Relaxed structures from a DFT study of these cases:
- the reaction butanal → C4H8O(CH3)* (in which the surface's Si-C bond parts, with what it took from the surface in brackets) on methylated amorphous SiO2 (a model of SiOCH), with 2.8 Si-CH3 and 1.4 OH per nm²
- the reaction O-H* + butanal → O-(butanal·H)* on methylated amorphous SiO2 (a model of SiOCH), with 2.8 Si-CH3 and 1.4 OH per nm²
- butanal adsorbed on methylated amorphous SiO2 (a model of SiOCH), with 2.8 Si-CH3 and 1.4 OH per nm²

They can include metastable forms and reference structures, such as a clean host or a free molecule. Learned potentials proposed many of the starting structures, and made any amorphous part.

A slab (C4H20O56Si29), relaxed in r2SCAN+rVV10 with the first 34 atoms held:
109
Lattice="12.0481 0 0 -0.1842 12.0409 0 0 0 32.5" pbc="T T F"
H 6.495 8.504 6
H 1.397 2.37 6.221
H 5.891 4.253 6.189
H 11.44 11.547 6.236
O 0.269 11.59 6.618
O 0.771 2.226 6.933
O 8.161 3.645 7.092
H 10.634 4.226 7.212
Si 6.606 3.958 7.436
Si 6.571 8.685 7.449
Si 0.771 0.764 7.654
O 7.192 10.182 7.744
H 2.94 4.14 7.884
Si 9.444 3.98 8.027
O 5.941 2.668 8.148
O 7.549 7.546 8.092
O 5.076 8.57 8.086
O 2.237 0.405 8.21
O 6.488 5.182 8.481
O 9.145 0.083 8.704
O 11.695 0.874 8.784
O 9.067 5.368 8.81
O 3.884 10.753 8.875
O 9.703 2.679 8.951
Si 7.654 6.183 8.968
Si 7.948 10.878 9
Si 3.326 0.06 9.346
Si 10.2 1.178 9.301
Si 4.285 9.267 9.312
O 8.806 9.659 9.647
O 2.968 8.441 9.835
O 6.863 11.426 10.101
O 5.329 9.28 10.562
O 2.308 11.819 10.685
Si 3.015 4.298 9.331
O 3.011 5.893 9.469
O 4.473 1.164 9.661
Si 5.366 2.514 9.669
O 4.383 3.745 9.99
O 1.801 3.6 10.151
O 7.307 6.463 10.516
Si 2.85 7.024 10.581
O 6.536 2.624 10.809
O 10.324 1.087 10.904
Si 9.205 9.481 11.212
O 1.408 6.793 11.291
O 11.727 3.261 11.544
O 10.684 10.026 11.476
O 4.136 7.032 11.583
Si 1.299 3.315 11.667
O 9.02 7.968 11.719
Si 7.093 11.466 11.714
Si 10.466 2.334 11.927
O 9.038 3.156 11.869
Si 4.968 8.402 11.919
Si 7.577 2.412 12.036
Si 7.675 7.092 11.951
Si 2.007 0.293 12.134
O 7.932 0.846 12.069
O 8.18 10.352 12.095
O 1.967 1.928 12.213
O 0.316 11.831 12.334
O 6.409 7.965 12.517
O 1.684 4.575 12.645
O 5.864 11.261 12.741
Si 1.157 6.123 12.754
Si 11.435 10.603 12.783
O 3.975 9.248 12.868
O 8.003 5.963 13.035
O 0.271 9.352 13.291
O 2.74 11.616 13.259
O 10.755 1.819 13.418
O 11.695 6.127 13.356
O 7.071 2.763 13.537
H 9.204 3.885 13.75
O 1.928 7.17 13.745
O 10.394 11.237 13.872
Si 3.354 10.28 13.959
Si 1.134 8.48 14.352
Si 5.966 11.242 14.407
Si 10.317 0.687 14.492
O 9.161 4.277 14.633
Si 8.497 5.773 14.577
H 7.071 9.115 14.697
H 8.282 10.388 14.726
O 6.229 0.725 14.922
O 8.782 1.035 14.855
Si 7.371 1.869 14.907
Si 11.3 6.486 14.934
O 2.265 9.5 14.881
O 4.534 10.711 14.949
O 9.709 6.805 14.959
C 7.276 10.128 15.046
H 6.225 5.47 15.432
O 0.06 7.852 15.387
H 11.413 4.173 15.724
C 7.095 6.057 15.727
H 6.814 7.112 15.696
O 11.257 0.751 15.808
H 0.873 5.048 16.057
C 11.831 5.123 16.053
H 7.241 10.129 16.139
H 11.176 1.514 16.383
C 7.205 2.777 16.492
H 6.278 3.348 16.528
H 8.04 3.44 16.698
H 7.348 5.814 16.759
H 11.509 5.315 17.079
H 7.152 2.021 17.28

A slab (C8H28O57Si29), relaxed in r2SCAN+rVV10 with the first 34 atoms held:
122
Lattice="12.0481 0 0 -0.1842 12.0409 0 0 0 32.5" pbc="T T F"
H 6.495 8.504 6
H 1.397 2.37 6.221
H 5.891 4.253 6.189
H 11.44 11.547 6.236
O 0.269 11.59 6.618
O 0.771 2.226 6.933
O 8.161 3.645 7.092
H 10.634 4.226 7.212
Si 6.606 3.958 7.436
Si 6.571 8.685 7.449
Si 0.771 0.764 7.654
O 7.192 10.182 7.744
H 2.94 4.14 7.884
Si 9.444 3.98 8.027
O 5.941 2.668 8.148
O 7.549 7.546 8.092
O 5.076 8.57 8.086
O 2.237 0.405 8.21
O 6.488 5.182 8.481
O 9.145 0.083 8.704
O 11.695 0.874 8.784
O 9.067 5.368 8.81
O 3.884 10.753 8.875
O 9.703 2.679 8.951
Si 7.654 6.183 8.968
Si 7.948 10.878 9.001
Si 3.326 0.06 9.347
Si 10.2 1.178 9.301
Si 4.285 9.267 9.312
O 8.806 9.659 9.647
O 2.968 8.441 9.835
O 6.863 11.426 10.101
O 5.329 9.28 10.562
O 2.308 11.819 10.685
Si 3.016 4.303 9.333
O 3.015 5.897 9.474
O 4.474 1.163 9.663
Si 5.367 2.514 9.67
O 4.384 3.745 9.99
O 1.801 3.612 10.159
O 7.312 6.464 10.518
Si 2.848 7.026 10.588
O 6.538 2.623 10.811
O 10.323 1.085 10.904
Si 9.213 9.48 11.206
O 1.409 6.79 11.303
O 10.698 10.023 11.44
O 11.732 3.252 11.554
O 4.135 7.036 11.589
Si 1.303 3.322 11.676
O 9.026 7.97 11.721
Si 7.1 11.462 11.713
Si 10.47 2.325 11.933
O 9.045 3.152 11.872
Si 4.969 8.406 11.921
Si 7.583 2.41 12.036
Si 7.679 7.096 11.952
Si 2.012 0.305 12.131
O 7.935 0.843 12.074
O 8.192 10.354 12.091
O 1.985 1.94 12.215
O 0.312 11.862 12.317
O 6.412 7.968 12.516
O 1.677 4.577 12.662
Si 11.449 10.612 12.742
O 5.872 11.251 12.74
Si 1.152 6.127 12.771
O 3.978 9.256 12.869
O 8.011 5.97 13.039
O 0.324 9.382 13.226
O 2.742 11.628 13.258
O 10.754 1.804 13.424
O 11.686 6.133 13.371
O 7.086 2.761 13.541
H 9.211 3.886 13.745
O 1.92 7.184 13.753
O 10.382 11.218 13.821
Si 3.358 10.292 13.957
Si 1.138 8.512 14.328
Si 5.975 11.233 14.405
Si 10.323 0.654 14.482
O 9.182 4.282 14.627
Si 8.504 5.772 14.579
H 7.064 9.1 14.711
H 8.286 10.362 14.712
O 6.247 0.715 14.919
O 8.8 1.033 14.88
Si 7.384 1.863 14.908
Si 11.305 6.543 14.935
O 2.266 9.52 14.881
O 4.539 10.717 14.947
O 9.709 6.799 14.984
C 7.282 10.115 15.046
O 0.014 7.94 15.335
H 6.234 5.443 15.44
H 11.189 3.597 15.605
H 1.616 3.593 15.682
C 7.096 6.046 15.726
H 6.799 7.096 15.679
O 11.28 0.654 15.785
O 11.909 5.495 15.986
H 7.258 10.129 16.139
C 11.714 4.14 16.397
H 11.1 1.292 16.478
C 7.178 2.782 16.483
H 6.211 3.287 16.507
C 1.043 3.542 16.609
H 7.962 3.508 16.673
H 7.351 5.825 16.763
H 0.988 2.494 16.905
H 7.179 2.043 17.288
H 9.84 2.29 17.417
H 1.578 4.099 17.381
H 9.954 4.76 17.427
C 10.852 4.172 17.652
C 10.429 2.81 18.184
H 11.311 2.197 18.401
H 11.396 4.724 18.427
H 8.675 3.501 19.253
C 9.579 2.92 19.445
H 9.277 1.938 19.812
H 10.133 3.422 20.241
